Relaxed structures: P-3m1 Ge2As2Te5(0001) on Pnma BaCu2Se2(101)

4 cells of Ge2As2Te5(0001) on 1 of BaCu2Se2(101), with [11-20] along [010]; the film is strained by +1.6% and +0.8% in the plane and −0.8% along its normal. The learned potential PET-MAD placed the film on the substrate, for up to three pairs of terminations. DFT then relaxed up to 6 Å on each side of the interface, with the rest of the substrate held and the rest of the film rigid, and the same atoms of each slab alone.

The interface (16 As, 16 Ba, 32 Cu, 16 Ge, 32 Se and 40 Te atoms), relaxed in r2SCAN+rVV10:
152
Lattice="4.1754 0 0 0 14.3544 0 0 0 76.8" pbc="T T F"
Se 1.056 13.935 8.316
Se 3.129 6.117 8.629
Cu 3.143 0.477 9.019
Ba 1.041 3.623 9.179
Cu 3.129 8.216 9.744
Cu 1.04 6.743 9.842
Ba 3.129 11.834 10.185
Cu 1.048 0.374 10.623
Se 1.045 9.258 10.561
Se 3.131 1.86 11.036
Se 1.043 5.265 11.871
Cu 3.131 4.032 12.107
Se 1.043 13.001 12.363
Ba 3.129 7.47 12.821
Cu 1.044 10.412 12.761
Cu 3.131 12.97 13.627
Ba 1.044 1.601 13.682
Se 3.131 10.409 14.081
Cu 1.044 5.1 14.411
Se 3.131 3.861 14.638
Se 1.044 7.348 15.426
Se 3.131 14.252 15.735
Cu 3.131 8.717 15.925
Ba 1.044 11.634 16.208
Cu 3.131 2.238 16.542
Cu 1.044 0.56 17.032
Ba 3.131 5.519 17.366
Cu 1.044 8.435 17.65
Se 1.044 2.9 17.84
Se 3.131 9.804 18.149
Se 1.044 13.291 18.937
Cu 3.131 12.053 19.164
Se 1.044 6.743 19.494
Ba 3.131 1.198 19.892
Cu 1.044 4.182 19.948
Cu 3.131 6.669 20.75
Ba 1.044 9.654 20.806
Se 3.131 4.108 21.204
Cu 1.044 13.153 21.534
Se 3.131 11.915 21.762
Se 1.044 1.047 22.549
Se 3.131 7.951 22.858
Cu 3.131 2.416 23.048
Ba 1.044 5.332 23.332
Cu 3.131 10.291 23.666
Cu 1.044 8.613 24.156
Ba 3.131 13.572 24.49
Cu 1.044 2.134 24.773
Se 1.044 10.953 24.964
Se 3.131 3.503 25.272
Se 1.044 6.99 26.06
Cu 3.131 5.751 26.287
Se 1.044 0.442 26.617
Ba 3.131 9.251 27.016
Cu 1.044 12.235 27.071
Cu 3.131 0.368 27.874
Ba 1.044 3.352 27.929
Se 3.131 12.161 28.328
Cu 1.044 6.851 28.658
Se 3.131 5.613 28.885
Se 1.044 9.1 29.673
Se 3.131 1.65 29.982
Cu 3.131 10.469 30.172
Ba 1.044 13.385 30.456
Cu 3.138 3.991 30.805
Cu 1.038 2.341 31.206
Ba 3.181 7.241 31.722
Cu 1.055 10.109 31.933
Se 1.065 4.63 32.105
Se 3.11 11.556 32.379
Se 0.987 0.754 33.042
Cu 3.071 13.871 33.263
Se 1.149 8.589 33.927
Ba 3.097 2.847 34.2
Cu 1.119 5.852 34.273
Ba 0.942 11.591 34.928
Cu 3.269 8.163 35.239
Se 3.215 5.764 35.41
Se 2.986 13.929 35.694
Cu 0.923 0.297 36.656
Te 3.28 8.914 37.853
Te 3.624 1.877 38.058
Te 1.222 5.405 38.117
Te 1.269 12.486 38.321
As 3.203 6.578 39.594
As 0.959 10.081 39.606
As 1.056 3.217 39.702
As 3.236 13.698 39.836
Te 1.303 0.566 41.529
Te 3.423 4.226 41.504
Te 3.366 11.308 41.456
Te 1.32 7.72 41.573
Ge 3.238 1.776 43.224
Ge 1.151 5.365 43.224
Ge 3.238 8.953 43.224
Ge 1.151 12.542 43.224
Te 1.325 2.961 44.987
Te 3.413 6.55 44.987
Te 1.325 10.138 44.987
Te 3.413 13.727 44.987
Ge 1.148 0.577 46.752
Ge 3.236 4.166 46.752
Ge 1.148 7.754 46.752
Ge 3.236 11.343 46.752
Te 3.387 1.758 48.437
Te 1.3 5.347 48.437
Te 3.387 8.935 48.437
Te 1.3 12.524 48.437
As 1.121 2.943 50.3
As 3.209 6.531 50.3
As 1.121 10.12 50.3
As 3.209 13.709 50.3
Te 1.28 0.557 51.812
Te 3.367 4.146 51.812
Te 1.28 7.734 51.812
Te 3.367 11.323 51.812
Te 3.367 1.78 54.907
Te 1.279 5.369 54.907
Te 3.367 8.957 54.907
Te 1.279 12.546 54.907
As 1.114 3 56.425
As 3.202 6.589 56.425
As 1.114 10.177 56.425
As 3.202 13.766 56.425
Te 1.304 0.574 58.293
Te 3.392 4.163 58.293
Te 1.304 7.752 58.293
Te 3.392 11.34 58.293
Ge 3.238 1.776 59.976
Ge 1.151 5.365 59.976
Ge 3.238 8.953 59.976
Ge 1.151 12.542 59.976
Te 1.325 2.961 61.738
Te 3.413 6.55 61.738
Te 1.325 10.138 61.738
Te 3.413 13.727 61.738
Ge 1.148 0.577 63.503
Ge 3.236 4.166 63.503
Ge 1.148 7.754 63.503
Ge 3.236 11.343 63.503
Te 3.392 1.753 65.183
Te 1.304 5.341 65.183
Te 3.392 8.93 65.183
Te 1.304 12.518 65.183
As 1.128 2.928 67.006
As 3.216 6.517 67.006
As 1.128 10.105 67.006
As 3.216 13.694 67.006
Te 1.301 0.547 68.547
Te 3.389 4.135 68.547
Te 1.301 7.724 68.547
Te 3.389 11.312 68.547

The strained slab of P-3m1 Ge2As2Te5(0001) alone (16 As, 16 Ge and 40 Te atoms), relaxed in r2SCAN+rVV10:
72
Lattice="4.1754 0 0 0 14.3544 0 0 0 44.8" pbc="T T F"
Te 3.384 1.811 7.189
Te 1.296 5.4 7.189
Te 3.384 8.988 7.188
Te 1.296 12.576 7.187
As 1.081 3.072 8.716
As 3.168 6.661 8.716
As 1.081 10.249 8.716
As 3.169 13.836 8.715
Te 1.297 0.596 10.561
Te 3.385 4.185 10.562
Te 1.297 7.774 10.562
Te 3.385 11.362 10.561
Ge 3.215 1.81 12.263
Ge 1.127 5.398 12.263
Ge 3.215 8.987 12.263
Ge 1.127 12.576 12.263
Te 1.302 2.995 14.025
Te 3.389 6.584 14.025
Te 1.302 10.172 14.025
Te 3.389 13.761 14.025
Ge 1.125 0.611 15.79
Ge 3.213 4.2 15.79
Ge 1.125 7.788 15.79
Ge 3.213 11.377 15.79
Te 3.364 1.792 17.475
Te 1.276 5.38 17.475
Te 3.364 8.969 17.475
Te 1.276 12.558 17.475
As 1.098 2.977 19.339
As 3.186 6.565 19.339
As 1.098 10.154 19.339
As 3.186 13.742 19.339
Te 1.256 0.591 20.85
Te 3.344 4.18 20.85
Te 1.256 7.768 20.85
Te 3.344 11.357 20.85
Te 3.344 1.814 23.946
Te 1.256 5.402 23.946
Te 3.344 8.991 23.946
Te 1.256 12.58 23.946
As 1.091 3.034 25.463
As 3.179 6.622 25.463
As 1.091 10.211 25.463
As 3.179 13.8 25.463
Te 1.281 0.608 27.331
Te 3.368 4.197 27.331
Te 1.281 7.785 27.331
Te 3.368 11.374 27.331
Ge 3.215 1.81 29.014
Ge 1.127 5.398 29.014
Ge 3.215 8.987 29.014
Ge 1.127 12.576 29.014
Te 1.302 2.995 30.777
Te 3.389 6.584 30.777
Te 1.302 10.172 30.777
Te 3.389 13.761 30.777
Ge 1.125 0.611 32.541
Ge 3.213 4.2 32.541
Ge 1.125 7.788 32.541
Ge 3.213 11.377 32.541
Te 3.369 1.786 34.221
Te 1.281 5.375 34.221
Te 3.369 8.963 34.221
Te 1.281 12.552 34.221
As 1.105 2.962 36.044
As 3.192 6.551 36.044
As 1.105 10.139 36.044
As 3.192 13.728 36.044
Te 1.278 0.58 37.586
Te 3.366 4.169 37.586
Te 1.278 7.758 37.586
Te 3.366 11.346 37.586

The interface (16 As, 16 Ba, 32 Cu, 16 Ge, 32 Se and 40 Te atoms), relaxed in r2SCAN+rVV10:
152
Lattice="4.1754 0 0 0 14.3544 0 0 0 76.8" pbc="T T F"
Se 1.04 11.681 8.157
Se 1.054 5.332 8.491
Cu 3.125 10.805 8.899
Ba 3.13 13.867 9.348
Cu 1.041 3.328 9.646
Cu 3.14 5.089 9.692
Ba 1.041 7.904 10.225
Se 3.129 2.401 10.492
Cu 1.042 11.436 10.718
Se 3.131 10.132 11.191
Se 1.045 13.659 11.897
Se 3.131 6.225 12.144
Cu 3.135 0.751 12.372
Ba 1.043 3.608 12.738
Cu 3.13 8.49 13.111
Cu 1.044 6.862 13.516
Ba 3.131 11.82 13.85
Cu 1.044 0.382 14.133
Se 1.044 9.201 14.324
Se 3.131 1.751 14.632
Se 1.044 5.238 15.42
Cu 3.131 4 15.648
Se 1.044 13.045 15.977
Ba 3.131 7.499 16.376
Cu 1.044 10.483 16.431
Cu 3.131 12.97 17.234
Ba 1.044 1.601 17.289
Se 3.131 10.409 17.688
Cu 1.044 5.1 18.018
Se 3.131 3.861 18.245
Se 1.044 7.348 19.033
Se 3.131 14.252 19.342
Cu 3.131 8.717 19.532
Ba 1.044 11.634 19.816
Cu 3.131 2.238 20.149
Cu 1.044 0.56 20.64
Ba 3.131 5.519 20.974
Cu 1.044 8.435 21.257
Se 1.044 2.9 21.447
Se 3.131 9.804 21.756
Se 1.044 13.291 22.544
Cu 3.131 12.053 22.771
Se 1.044 6.743 23.101
Ba 3.131 1.198 23.5
Cu 1.044 4.182 23.555
Cu 3.131 6.669 24.358
Ba 1.044 9.654 24.413
Se 3.131 4.108 24.812
Cu 1.044 13.153 25.142
Se 3.131 11.915 25.369
Se 1.044 1.047 26.157
Se 3.131 7.951 26.465
Cu 3.131 2.416 26.656
Ba 1.044 5.332 26.939
Cu 3.131 10.291 27.273
Cu 1.044 8.613 27.763
Ba 3.131 13.572 28.097
Cu 1.044 2.134 28.381
Se 1.044 10.953 28.571
Se 3.131 3.503 28.879
Se 1.044 6.99 29.667
Cu 3.131 5.751 29.895
Se 1.044 0.442 30.224
Ba 3.131 9.251 30.623
Cu 1.044 12.235 30.679
Ba 1.043 3.377 31.518
Cu 3.133 0.391 31.551
Se 3.134 12.169 31.916
Cu 1.047 6.837 32.246
Se 3.132 5.614 32.441
Se 1.032 9.011 33.3
Cu 3.103 10.39 33.635
Se 3.133 1.54 33.75
Ba 1.065 13.307 34.141
Cu 3.108 4.058 34.411
Cu 1.038 2.558 34.579
Ba 3.134 7.281 35.223
Se 1.017 4.706 35.558
Cu 1.142 10.177 35.576
Se 3.222 11.35 35.809
Te 0.837 9.157 38.001
Te 0.783 2.285 38.295
Te 2.861 13.273 38.336
Te 2.871 5.663 38.373
As 2.703 8.034 39.633
As 2.703 1.134 39.837
As 0.659 4.588 39.945
As 0.482 12.053 39.95
Te 0.845 7.089 41.658
Te 2.898 10.709 41.656
Te 0.778 14.239 41.657
Te 2.91 3.529 41.777
Ge 0.643 2.299 43.396
Ge 2.731 5.888 43.396
Ge 0.643 9.476 43.396
Ge 2.731 13.065 43.396
Te 2.905 1.114 45.159
Te 0.817 4.702 45.159
Te 2.905 8.291 45.159
Te 0.817 11.88 45.159
Ge 2.729 3.498 46.924
Ge 0.641 7.086 46.924
Ge 2.729 10.675 46.924
Ge 0.641 14.264 46.924
Te 0.792 2.317 48.609
Te 2.88 5.905 48.609
Te 0.792 9.494 48.609
Te 2.88 13.083 48.609
As 2.702 1.132 50.472
As 0.614 4.721 50.472
As 2.702 8.309 50.472
As 0.614 11.898 50.472
Te 2.86 3.518 51.984
Te 0.772 7.106 51.984
Te 2.86 10.695 51.984
Te 0.772 14.284 51.984
Te 0.772 2.295 55.079
Te 2.859 5.883 55.079
Te 0.772 9.472 55.079
Te 2.859 13.061 55.079
As 2.694 1.075 56.597
As 0.607 4.663 56.597
As 2.694 8.252 56.597
As 0.607 11.841 56.597
Te 2.884 3.501 58.465
Te 0.796 7.089 58.465
Te 2.884 10.678 58.465
Te 0.796 14.266 58.465
Ge 0.643 2.299 60.148
Ge 2.731 5.888 60.148
Ge 0.643 9.476 60.148
Ge 2.731 13.065 60.148
Te 2.905 1.114 61.91
Te 0.817 4.702 61.91
Te 2.905 8.291 61.91
Te 0.817 11.88 61.91
Ge 2.729 3.498 63.675
Ge 0.641 7.086 63.675
Ge 2.729 10.675 63.675
Ge 0.641 14.264 63.675
Te 0.797 2.322 65.355
Te 2.885 5.911 65.355
Te 0.797 9.5 65.355
Te 2.885 13.088 65.355
As 2.708 1.147 67.178
As 0.621 4.735 67.178
As 2.708 8.324 67.178
As 0.621 11.913 67.178
Te 2.881 3.528 68.719
Te 0.794 7.117 68.719
Te 2.881 10.706 68.719
Te 0.794 14.294 68.719

The interface (16 As, 16 Ba, 32 Cu, 16 Ge, 32 Se and 40 Te atoms), relaxed in r2SCAN+rVV10:
152
Lattice="4.1754 0 0 0 14.3544 0 0 0 76.8" pbc="T T F"
Se 1.048 4.596 7.657
Cu 3.134 5.086 8.519
Ba 1.041 7.758 8.631
Se 3.13 10.173 9.263
Cu 1.043 11.342 9.491
Se 1.047 13.693 10.126
Se 3.133 6.285 10.671
Cu 3.135 0.284 10.846
Ba 1.044 3.599 10.855
Cu 3.128 8.693 11.287
Cu 1.044 6.883 11.894
Ba 3.13 11.788 12.187
Cu 1.043 0.345 12.43
Se 1.043 9.238 12.611
Se 3.132 1.825 12.763
Se 1.044 5.238 13.697
Cu 3.131 4 13.924
Se 1.044 13.045 14.254
Ba 3.131 7.499 14.652
Cu 1.044 10.483 14.708
Cu 3.131 12.97 15.51
Ba 1.044 1.601 15.566
Se 3.131 10.409 15.964
Cu 1.044 5.1 16.294
Se 3.131 3.861 16.521
Se 1.044 7.348 17.309
Se 3.131 14.252 17.618
Cu 3.131 8.717 17.808
Ba 1.044 11.634 18.092
Cu 3.131 2.238 18.426
Cu 1.044 0.56 18.916
Ba 3.131 5.519 19.25
Cu 1.044 8.435 19.533
Se 1.044 2.9 19.724
Se 3.131 9.804 20.032
Se 1.044 13.291 20.82
Cu 3.131 12.053 21.047
Se 1.044 6.743 21.377
Ba 3.131 1.198 21.776
Cu 1.044 4.182 21.831
Cu 3.131 6.669 22.634
Ba 1.044 9.654 22.689
Se 3.131 4.108 23.088
Cu 1.044 13.153 23.418
Se 3.131 11.915 23.645
Se 1.044 1.047 24.433
Se 3.131 7.951 24.742
Cu 3.131 2.416 24.932
Ba 1.044 5.332 25.215
Cu 3.131 10.291 25.549
Cu 1.044 8.613 26.04
Ba 3.131 13.572 26.373
Cu 1.044 2.134 26.657
Se 1.044 10.953 26.847
Se 3.131 3.503 27.156
Se 1.044 6.99 27.944
Cu 3.131 5.751 28.171
Se 1.044 0.442 28.501
Ba 3.131 9.251 28.9
Cu 1.044 12.235 28.955
Cu 3.131 0.368 29.757
Ba 1.044 3.352 29.813
Se 3.131 12.161 30.212
Cu 1.044 6.851 30.541
Se 3.131 5.613 30.769
Se 1.046 9.071 31.635
Se 3.129 1.632 31.848
Cu 3.129 10.568 32.078
Ba 1.043 13.44 32.314
Cu 3.142 3.965 32.644
Cu 1.037 2.211 33.229
Ba 3.137 7.311 33.468
Cu 1.039 10.572 33.624
Se 1.058 4.592 33.841
Se 3.127 11.453 34.396
Cu 3.13 13.824 35.032
Se 1.042 0.644 35.168
Ba 3.141 3.053 35.956
Cu 1.11 5.717 36.021
Se 3.196 6.6 36.506
Te 0.856 4.645 38.617
Te 2.855 8.707 38.724
Te 0.763 12.121 38.751
Te 2.882 1.127 38.87
As 2.764 3.496 40.19
As 2.662 10.919 40.266
As 0.482 7.517 40.361
As 0.616 14.345 40.438
Te 2.906 6.16 42.119
Te 0.782 9.696 42.081
Te 0.834 2.527 42.201
Te 2.899 13.332 42.246
Ge 2.733 1.335 43.869
Ge 0.645 4.924 43.869
Ge 2.733 8.512 43.869
Ge 0.645 12.101 43.869
Te 0.819 0.15 45.632
Te 2.907 3.739 45.632
Te 0.819 7.327 45.632
Te 2.907 10.916 45.632
Ge 0.643 2.534 47.396
Ge 2.73 6.122 47.396
Ge 0.643 9.711 47.396
Ge 2.73 13.3 47.396
Te 2.882 1.353 49.081
Te 0.794 4.942 49.081
Te 2.882 8.53 49.081
Te 0.794 12.119 49.081
As 0.616 0.168 50.945
As 2.704 3.757 50.945
As 0.616 7.345 50.945
As 2.704 10.934 50.945
Te 0.774 2.554 52.456
Te 2.862 6.143 52.456
Te 0.774 9.731 52.456
Te 2.862 13.32 52.456
Te 2.861 1.331 55.552
Te 0.773 4.92 55.552
Te 2.861 8.508 55.552
Te 0.773 12.097 55.552
As 0.608 0.111 57.069
As 2.696 3.7 57.069
As 0.608 7.288 57.069
As 2.696 10.877 57.069
Te 0.798 2.537 58.938
Te 2.886 6.125 58.938
Te 0.798 9.714 58.938
Te 2.886 13.302 58.938
Ge 2.733 1.335 60.62
Ge 0.645 4.924 60.62
Ge 2.733 8.512 60.62
Ge 0.645 12.101 60.62
Te 0.819 0.15 62.383
Te 2.907 3.739 62.383
Te 0.819 7.327 62.383
Te 2.907 10.916 62.383
Ge 0.643 2.534 64.148
Ge 2.73 6.122 64.148
Ge 0.643 9.711 64.148
Ge 2.73 13.3 64.148
Te 2.887 1.359 65.828
Te 0.799 4.947 65.828
Te 2.887 8.536 65.828
Te 0.799 12.124 65.828
As 0.622 0.183 67.65
As 2.71 3.772 67.65
As 0.622 7.36 67.65
As 2.71 10.949 67.65
Te 0.796 2.564 69.192
Te 2.883 6.153 69.192
Te 0.796 9.742 69.192
Te 2.883 13.33 69.192
